Relaxed crystal structures

CsLiZn3O4 (Cm), relaxed in r2SCAN:
{"group": "Cm", "cell": {"a": 11.634, "b": 3.464, "c": 8.293, "beta": 134.91}, "sites": [["Cs", "2a", 0, 0, 0], ["Li", "2a", 0.3821, 0, 0.2058], ["Zn", "2a", 0.1728, 0, 0.5363], ["Zn", "2a", 0.6469, 0, 0.8383], ["Zn", "2a", 0.8305, 0, 0.4447], ["O", "2a", 0.2097, 0, 0.8034], ["O", "2a", 0.405, 0, 0.6133], ["O", "2a", 0.6215, 0, 0.3908], ["O", "2a", 0.7947, 0, 0.1787]]}

RbLiZn3O4 (Cm), relaxed in r2SCAN:
{"group": "Cm", "cell": {"a": 11.563, "b": 3.375, "c": 8.248, "beta": 135.14}, "sites": [["Rb", "2a", 0, 0, 0], ["Li", "2a", 0.3774, 0, 0.1946], ["Zn", "2a", 0.1721, 0, 0.5356], ["Zn", "2a", 0.6474, 0, 0.8405], ["Zn", "2a", 0.8264, 0, 0.4435], ["O", "2a", 0.2213, 0, 0.813], ["O", "2a", 0.4068, 0, 0.6261], ["O", "2a", 0.6129, 0, 0.3746], ["O", "2a", 0.788, 0, 0.1772]]}

CsNaZn3O4 (Cm), relaxed in r2SCAN:
{"group": "Cm", "cell": {"a": 11.921, "b": 3.505, "c": 8.35, "beta": 133}, "sites": [["Cs", "2a", 0, 0, 0], ["Na", "2a", 0.3869, 0, 0.5591], ["Zn", "2a", 0.1965, 0, 0.8356], ["Zn", "2a", 0.6383, 0, 0.4526], ["Zn", "2a", 0.8228, 0, 0.2083], ["O", "2a", 0.2053, 0, 0.6139], ["O", "2a", 0.4071, 0, 0.2081], ["O", "2a", 0.6434, 0, 0.872], ["O", "2a", 0.7517, 0, 0.3561]]}

KNaZn3O4 (Cm), relaxed in r2SCAN:
{"group": "Cm", "cell": {"a": 11.801, "b": 3.366, "c": 8.338, "beta": 133.45}, "sites": [["K", "2a", 0, 0, 0], ["Na", "2a", 0.3751, 0, 0.5452], ["Zn", "2a", 0.192, 0, 0.8279], ["Zn", "2a", 0.6346, 0, 0.4437], ["Zn", "2a", 0.8113, 0, 0.1909], ["O", "2a", 0.218, 0, 0.6256], ["O", "2a", 0.4037, 0, 0.19], ["O", "2a", 0.6241, 0, 0.8574], ["O", "2a", 0.7296, 0, 0.322]]}
